Relaxed surfaces of SrHfP2O8 (C2/m)

Miller indices refer to the conventional cell with roughly a = 8.5 Å, b = 5.4 Å, c = 7.6 Å, beta = 91.8°. A slab's termination, or an adsorbate's site, needn't be the most stable one. Unless it was free, the lattice is the bulk crystal's, which may come from another functional.

A (101) slab with H added as an adsorbate (1 H, 3 Hf, 24 O, 6 P and 3 Sr atoms, net moment 1 μB), relaxed in RPBE with the first 20 atoms held:
37
Lattice="5.4052 0 0 0 11.692 0 0 0 23.408" pbc="T T F"
O 0 2.634 6.638
O 0 7.375 6.723
O 1.269 9.657 6.705
O 4.136 9.657 6.705
P 0 8.83 7.165
Hf 2.703 10.859 7.539
O 1.289 0.7 7.842
O 4.116 0.7 7.842
P 0 1.66 7.823
Sr 0 4.902 7.813
O 0 8.93 8.745
O 0 2.496 9.136
O 2.703 4.368 9.303
O 2.703 10.047 9.362
O 1.422 6.545 9.563
O 3.983 6.545 9.563
P 2.703 5.726 9.994
Sr 2.703 2.002 10.454
Hf 0 7.848 10.454
P 2.703 9.97 10.914
O 1.527 9.036 11.349
O 4.075 9.357 11.347
O 2.698 5.583 11.533
O 2.472 11.33 11.593
O 5.308 6.904 12.227
O 5.142 1.266 12.277
O 1.471 3.191 12.41
P 0.179 2.554 12.999
O 4.403 3.571 13.022
Sr 0.238 10.609 13.036
Hf 2.892 4.965 13.489
P 0.071 6.979 13.801
O 1.358 6.158 14.141
O 0.133 8.441 14.24
O 4.244 6.195 14.393
O 0.525 2.082 14.519
H 1.212 2.707 14.889

A (11-2) slab (4 Hf, 32 O, 8 P and 4 Sr atoms), relaxed in r2SCAN with the first 20 atoms held:
48
Lattice="4.9353 0 0 -1.0606 11.57 0 0 0 27.1891" pbc="T T F"
O 0.919 7.538 11.636
O 0.306 4.625 11.889
P -0.511 8.107 11.871
Sr 0 0 12.138
Hf 1.937 5.785 12.138
P 4.386 3.463 12.406
O 3.569 6.945 12.388
O 2.956 4.032 12.64
O -0.443 9.155 13.02
O 2.115 0.593 13.525
O -0.045 2.811 13.664
O 1.452 5.819 14.17
O 2.988 10.943 14.549
O 2.375 8.029 14.801
P 1.559 11.512 14.783
Sr 2.07 3.404 15.051
Hf 4.007 9.189 15.051
P 1.52 6.867 15.318
O 0.704 10.349 15.301
O 0.09 7.436 15.553
O 2.003 5.98 7.884
O 1.174 10.419 8.526
O 3.644 4.098 8.598
O 3.253 1.172 8.729
P 2.321 4.854 8.818
O 1.275 3.715 8.934
Hf 4.686 2.459 9.262
Sr 1.818 8.213 9.253
P 2.346 0.076 9.397
O 0.956 0.816 9.561
O 2.428 5.545 10.225
O 3.926 8.721 10.581
O 1.775 11.302 10.8
O 4.304 2.431 11.23
O 2.701 0.974 15.959
O 4.169 3.672 16.389
O 2.019 6.253 16.608
O 3.516 9.43 16.964
O 1.114 2.589 17.628
P -0.277 3.328 17.793
Hf 2.319 0.945 17.927
Sr 4.127 6.761 17.936
O -0.266 11.26 18.255
P 3.624 10.12 18.372
O 3.752 2.232 18.46
O 2.301 10.877 18.591
O -0.164 4.556 18.663
O 3.941 8.995 19.305

A (101) slab (4 Hf, 32 O, 8 P and 4 Sr atoms), relaxed in r2SCAN with the first 16 atoms held:
48
Lattice="5.3184 0 0 0 11.4475 0 0 0 25.8866" pbc="T T F"
P 2.659 5.735 11.078
Sr 2.659 2.045 11.577
Hf 0 7.769 11.577
P 2.659 9.803 12.077
O 1.396 9.007 12.516
O 3.922 9.007 12.516
O 2.659 5.724 12.611
O 2.659 11.161 12.723
O 0 1.242 13.164
O 0 6.679 13.276
O 1.263 3.396 13.37
O 4.055 3.396 13.37
P 0 2.6 13.81
Hf 2.659 4.635 14.309
Sr 0 10.358 14.309
P 0 6.669 14.808
O 1.247 9.579 7.919
O 4.072 9.579 7.919
O 0 7.328 7.994
O 0 2.684 8.064
P 0 8.775 8.388
Hf 2.659 10.736 8.789
Sr 0 4.94 9.062
O 1.272 0.774 9.199
O 4.047 0.774 9.199
P 0 1.709 9.218
O 0 8.911 9.949
O 2.659 4.384 10.389
O 0 2.482 10.545
O 2.659 9.87 10.535
O 1.389 6.508 10.645
O 3.929 6.508 10.645
O 1.27 5.896 15.242
O 4.049 5.896 15.242
O 2.659 9.922 15.342
O 0 2.533 15.352
O 0 8.02 15.497
O 2.659 3.492 15.938
O 1.387 0.182 16.687
O 3.931 0.182 16.687
P 2.659 10.694 16.668
Sr 2.659 7.464 16.825
Hf 0 1.667 17.098
P 2.659 3.629 17.499
O 2.659 9.72 17.822
O 2.659 5.075 17.893
O 1.412 2.825 17.968
O 3.906 2.825 17.968

A (312) slab (6 Hf, 48 O, 12 P and 6 Sr atoms), relaxed in r2SCAN with the first 28 atoms held:
72
Lattice="8.996 0 0 0.2914 9.1412 0 0 0 27.3475" pbc="T T F"
O 8.558 3.458 11.498
P 7.027 3.732 11.557
P 8.432 8.839 11.745
O 6.901 9.113 11.805
O 8.709 7.402 12.092
O 4.33 1.528 12.374
O 2.038 4.191 12.56
Hf 0.946 2.413 12.662
Sr 5.59 6.984 12.662
O 8.85 0.635 12.765
O 6.557 3.298 12.951
O 2.47 6.566 13.233
O 4.278 4.855 13.52
P 2.747 5.129 13.58
P 3.861 1.095 13.768
O 2.33 1.369 13.827
O 4.429 8.799 14.114
O 9.047 2.925 14.397
O 6.754 5.588 14.582
Hf 5.662 3.81 14.685
Sr 1.31 8.381 14.685
O 4.57 2.032 14.788
O 2.278 4.695 14.973
O 7.186 7.962 15.256
O 8.994 6.252 15.543
P 7.463 6.526 15.602
P 8.577 2.492 15.79
O 7.046 2.766 15.85
O 8.355 8.609 7.525
O 6.45 6.705 7.923
P 7.358 7.787 8.446
O 2.932 7.966 8.464
O 1.532 1.451 8.585
Hf 0.955 8.775 8.854
Sr 5.211 4.775 9.026
O 6.502 8.904 9.145
O 2.168 3.845 9.26
O 8.48 7.128 9.329
O 3.881 2.024 9.409
P 2.353 2.379 9.531
P 3.27 7.596 9.93
O 3.717 6.167 10.163
O 8.596 0.322 10.4
Hf 5.26 0.953 10.549
O 6.327 2.807 10.503
O 1.877 7.844 10.554
O 4.287 8.493 10.661
Sr 0.865 5.602 10.787
O 1.908 1.969 10.953
O 6.686 5.158 11.17
O 8.918 1.065 16.178
O 4.701 4.255 16.395
Sr 5.743 0.622 16.56
O 2.612 6.872 16.687
O 0.281 3.417 16.844
Hf 1.348 5.271 16.798
O 5.023 7.521 16.793
O 7.009 5.901 16.948
O 2.891 0.057 17.184
P 3.63 7.769 17.418
P 4.256 3.845 17.816
O 2.727 4.2 17.938
O 7.415 8.236 18.018
O 4.441 2.379 18.088
O 0.397 6.46 18.202
Sr 1.397 1.449 18.322
Hf 5.945 6.589 18.493
O 5.076 4.772 18.762
O 3.967 7.399 18.883
P 8.537 7.578 18.902
O 0.45 8.66 19.424
O 7.54 6.756 19.822

A (201) slab (6 Hf, 48 O, 12 P and 6 Sr atoms), relaxed in r2SCAN with the first 30 atoms held:
72
Lattice="9.1458 0 0 -3.0927 10.1773 0 0 0 26.1213" pbc="T T F"
O 0.847 3.037 11.107
O -0.7 8.125 11.107
Sr 6.34 1.927 11.274
Sr 4.793 7.015 11.274
O 2.687 0.817 11.44
O 1.141 5.905 11.44
O 8.51 1.127 12.555
O 7.698 3.798 12.555
O 6.963 6.216 12.555
O 6.152 8.887 12.555
P 3.135 0.953 12.9
P 1.589 6.041 12.9
O 5.311 4.393 13.031
O 3.765 9.482 13.031
O 4.563 1.386 13.09
Hf 0.364 2.89 13.061
O 3.016 6.475 13.09
Hf -1.183 7.978 13.061
P 6.738 4.827 13.221
P 5.192 9.916 13.221
O 2.176 1.981 13.566
O 1.364 4.653 13.566
O 0.629 7.07 13.566
O -0.183 9.741 13.566
O 7.186 4.963 14.681
O 5.64 10.052 14.681
Sr 3.534 3.853 14.848
Sr 1.987 8.942 14.848
O -0.119 2.743 15.014
O -1.665 7.832 15.014
O 4.747 4.109 7.766
O 3.462 9.396 7.827
Sr 5.715 10.068 8.513
O 1.406 1.925 8.913
O -0.311 7.018 8.918
O 0.422 4.254 8.981
O -0.875 9.481 8.967
P 4.48 4.254 9.203
P 2.94 9.21 9.221
O 3.131 5.091 9.459
Hf 1.383 5.993 9.512
O 2.363 7.789 9.476
O 6.492 7.891 9.524
O 4.912 0.091 9.553
Hf 3.163 1.07 9.578
O 8.192 2.164 9.56
P 0.381 2.875 9.64
P -1.158 8.08 9.625
O 4.125 2.773 9.805
O 5.485 4.826 10.174
O 4.053 9.463 10.246
O 4.274 1.405 15.875
O 2.842 6.042 15.947
O 4.202 8.095 16.316
P 0.339 2.788 16.496
P -1.2 7.993 16.482
Hf 5.164 9.799 16.543
O 6.508 0.6 16.569
O 1.835 2.978 16.597
O 5.965 3.079 16.645
Hf 6.944 4.875 16.609
O 0.135 8.705 16.561
O 5.196 5.777 16.662
P 5.387 1.659 16.9
P 3.847 6.615 16.918
O -1.241 6.614 17.14
O 0.056 1.388 17.154
O -0.507 3.85 17.203
O -2.224 8.943 17.208
Sr 2.613 0.8 17.608
O 4.865 1.472 18.295
O 3.58 6.76 18.355

A (110) slab (6 Hf, 48 O, 12 P and 6 Sr atoms), relaxed in r2SCAN with the first 28 atoms held:
72
Lattice="7.5283 0 0 0.3471 9.8645 0 0 0 28.8377" pbc="T T F"
Hf 3.764 2.867 12.179
Sr 7.528 2.867 12.179
Hf 3.938 7.8 12.179
Sr 7.702 7.8 12.179
O 4.247 1.218 13.235
O 5.297 3.833 13.219
O 4.421 6.15 13.235
O 5.471 8.765 13.219
O 6.756 0.778 13.516
O 2.231 3.407 13.491
O 6.929 5.711 13.516
O 2.405 8.34 13.491
P 5.352 0.323 13.808
P 5.526 5.255 13.808
P 2.002 3.347 15.03
P 2.176 8.279 15.03
O 5.124 0.263 15.347
O 0.599 2.891 15.321
O 5.297 5.195 15.347
O 0.773 7.824 15.321
O 3.108 2.452 15.602
O 2.231 4.769 15.619
O 3.281 7.385 15.602
O 2.405 9.702 15.619
Hf 3.591 0.802 16.658
Sr 7.355 0.802 16.658
Hf 3.764 5.735 16.658
Sr 7.528 5.735 16.658
O 5.179 3.044 8.082
O 4.996 6.382 8.532
Sr 0.364 9.513 8.606
O 5.319 0.594 8.755
O 2.173 0.586 9.064
O 2.434 5.229 9.063
P 5.674 1.985 9.159
Hf 4.393 4.506 9.171
O 7.353 7.184 9.307
O 7.118 2.141 9.547
P 6.039 6.563 9.676
O 6.053 5.087 10.19
O 4.829 2.595 10.407
P 2.096 0.467 10.557
P 2.165 5.444 10.572
O 5.463 7.398 10.847
O 2.441 6.898 11.019
O 1.093 9.708 10.966
O 3.446 4.631 11.098
O 3.593 9.49 11.148
O 0.926 4.929 11.179
O 2.211 1.874 11.272
O 5.318 6.728 17.565
O 6.603 3.674 17.659
O 4.083 3.971 17.74
O 4.282 8.977 17.689
O 5.087 1.704 17.818
O 6.782 8.759 17.872
O 2.066 1.204 17.99
P 5.363 3.158 18.266
P 5.432 8.135 18.281
O 2.699 6.007 18.431
O 1.475 3.515 18.647
P 1.489 2.04 19.162
O 0.41 6.461 19.291
O 0.176 1.418 19.53
Hf 3.135 4.096 19.666
P 1.855 6.617 19.679
O 5.094 3.373 19.774
O 5.356 8.017 19.774
O 2.209 8.009 20.082
Sr 7.512 8.954 20.231
O 2.532 2.22 20.306
O 2.349 5.558 20.756

A (001) slab (4 Hf, 32 O, 8 P and 4 Sr atoms), relaxed in r2SCAN with the first 22 atoms held:
48
Lattice="5.3184 0 0 0 8.3153 0 0 0 30.4435" pbc="T T F"
O 2.659 2.378 12.025
O 0 6.535 12.025
O 1.396 0.473 12.982
O 3.922 0.473 12.982
O 1.263 4.631 12.982
O 4.055 4.631 12.982
P 2.659 1.363 13.174
P 0 5.52 13.174
O 2.659 1.962 14.553
O 0 6.119 14.553
Sr 0 0.314 15.222
Sr 2.659 4.472 15.222
O 0 2.825 15.89
O 2.659 6.982 15.89
P 0 3.424 17.27
P 2.659 7.581 17.27
O 1.396 0.155 17.461
O 3.922 0.155 17.461
O 1.263 4.313 17.461
O 4.055 4.313 17.461
O 0 2.408 18.418
O 2.659 6.566 18.418
Sr 0 0.012 7.997
O 2.659 7.239 8.116
O 0 2.288 8.452
P 2.659 7.389 9.632
P 0 3.039 9.776
O 1.243 3.921 9.944
O 4.075 3.921 9.944
O 1.386 8.205 9.984
O 3.932 8.205 9.984
O 2.659 6.173 10.531
O 0 2.066 10.971
Hf 2.659 4.291 11.361
Hf 0 0.169 11.537
Hf 2.659 4.617 18.906
Hf 0 0.495 19.083
O 2.659 2.72 19.473
O 0 6.929 19.913
O 1.416 0.865 20.5
O 3.903 0.865 20.5
O 1.273 4.896 20.46
O 4.045 4.896 20.46
P 2.659 1.747 20.668
P 0 5.713 20.811
O 2.659 2.499 21.991
O 0 5.862 22.328
Sr 2.659 4.774 22.447

A (112) slab (4 Hf, 32 O, 8 P and 4 Sr atoms), relaxed in r2SCAN with the first 20 atoms held:
48
Lattice="4.9353 0 0 0.5311 11.8294 0 0 0 26.145" pbc="T T F"
P 4.956 10.69 11.133
O 4.626 2.924 11.304
O 4.053 5.364 11.33
Sr 1.805 1.455 11.648
Hf 4.538 7.37 11.648
O 5.024 9.377 11.966
O 4.451 11.816 11.992
P 4.121 4.051 12.163
O 2.691 3.721 12.683
O 1.235 6.924 12.747
O 4.976 4.359 13.398
O 3.52 7.561 13.462
P 2.09 7.232 13.982
O 1.187 1.906 14.179
O 2.291 11.296 14.153
Hf 1.673 3.912 14.497
Sr 4.406 9.827 14.497
O 2.158 5.919 14.815
O 1.585 8.358 14.841
P 1.255 0.593 15.012
O 3.175 2.479 7.488
O 1.492 0.447 7.594
P 2.142 1.744 8.284
O 2.04 8.916 8.528
O 2.631 6.384 8.591
Sr 4.206 4.286 8.836
O 1.121 2.691 8.895
Hf 2.503 10.844 8.947
P 2.083 7.558 9.347
O 2.796 0.933 9.482
O 4.233 10.353 9.811
O 0.646 7.285 9.861
O 2.916 7.918 10.601
O 1.475 11.051 10.646
O 4.736 0.231 15.499
O 3.295 3.364 15.544
O 1.978 0.93 16.334
O 0.63 3.998 16.284
O 3.414 10.35 16.663
P 4.128 3.724 16.798
Hf 3.708 0.439 17.198
O 5.089 8.591 17.25
Sr 2.005 6.996 17.309
O 4.171 2.366 17.617
O 3.58 4.899 17.554
P 4.069 9.538 17.861
O 4.719 10.836 18.551
O 3.036 8.803 18.657

A (100) slab (3 Hf, 24 O, 6 P and 3 Sr atoms), relaxed in r2SCAN:
36
Lattice="5.3184 0 0 0 7.5283 0 0 0 28.0984" pbc="T T F"
O 0 4.86 7.419
P 0 5.46 8.754
O 0 6.956 8.998
O 1.275 4.929 9.602
O 4.043 4.929 9.602
Sr 2.659 7.26 9.94
Hf 2.659 3.61 10.101
O 1.281 2.016 10.151
O 4.037 2.016 10.151
P 0 1.845 11.032
O 0 0.514 11.721
O 0 3.024 12.046
O 2.659 4.007 12
O 2.659 6.542 12.39
P 2.659 5.176 13.008
O 1.395 4.962 13.874
O 3.923 4.962 13.874
Hf 0 3.417 14.049
Sr 0 7.181 14.049
O 1.395 1.872 14.225
O 3.923 1.872 14.225
P 2.659 1.658 15.09
O 2.659 0.292 15.708
O 2.659 2.827 16.098
O 0 3.81 16.053
O 0 6.32 16.378
P 0 4.989 17.067
O 1.281 4.818 17.947
O 4.037 4.818 17.947
Hf 2.659 3.224 17.998
Sr 2.659 7.103 18.158
O 1.275 1.905 18.497
O 4.043 1.905 18.497
O 0 7.406 19.1
P 0 1.374 19.345
O 0 1.974 20.679

A (11-1) slab (6 Hf, 48 O, 12 P and 6 Sr atoms), relaxed in r2SCAN with the first 30 atoms held:
72
Lattice="8.8555 0 0 -2.0119 9.6634 0 0 0 27.0992" pbc="T T F"
Sr 0 0 11.606
O 2.391 1.129 11.587
O 5.459 3.703 11.625
Sr -1.006 4.832 11.606
O 1.385 5.961 11.587
O 4.453 8.534 11.625
O 4.409 0.606 12.925
O 3.403 5.438 12.925
P 2.993 1.185 13.021
P 1.987 6.016 13.021
O -0.484 2.78 13.112
O -1.49 7.612 13.112
O 3.149 2.677 13.434
O 2.143 7.509 13.434
Hf 4.723 4.046 13.55
Hf 3.717 8.877 13.55
O 7.303 0.582 13.666
O 6.297 5.414 13.666
O 2.081 0.479 13.987
O 1.075 5.311 13.987
P 7.46 2.075 14.078
P 6.454 6.907 14.078
O 6.043 2.654 14.174
O 5.037 7.485 14.174
O 8.062 2.131 15.512
Sr 1.597 3.26 15.493
O 3.988 4.389 15.474
O 7.056 6.962 15.512
Sr 0.591 8.091 15.493
O 2.982 9.22 15.474
O -0.929 7.588 7.576
O -0.134 2.712 7.706
Sr 5.946 6.53 8.294
O 1.231 6.88 8.664
O 2.033 2.042 8.871
P -0.183 7.517 8.872
P 0.529 2.616 9.008
O 5.35 8.725 9.345
O 6.152 4.361 9.375
O 0.07 8.927 9.494
O 0.841 4.104 9.594
Hf 3.27 0.861 9.787
O 4.875 2.147 9.768
Hf 2.15 5.544 9.804
O 3.797 6.876 9.834
O 2.83 9.173 9.815
O 3.688 4.276 9.894
O -0.983 6.718 9.92
P 5.073 3.621 10.111
P 4.101 8.381 10.106
O -0.124 1.915 10.185
O 1.721 1.345 16.914
P 4.34 4.542 16.994
P 3.368 9.302 16.988
O 0.568 6.205 17.179
O 4.753 8.647 17.205
O 5.578 1.113 17.331
Hf 7.183 2.399 17.313
O 5.611 3.75 17.284
O 4.643 6.047 17.265
Hf 6.291 7.379 17.296
O -1.256 8.819 17.505
O -0.485 3.996 17.605
O 2.289 8.562 17.724
O 3.09 4.198 17.755
P 1.068 0.644 18.092
O 8.419 1.218 18.228
P -0.232 5.406 18.227
O 7.209 6.043 18.436
Sr 2.495 6.393 18.805
O 1.731 0.548 19.393
O 0.514 5.335 19.523
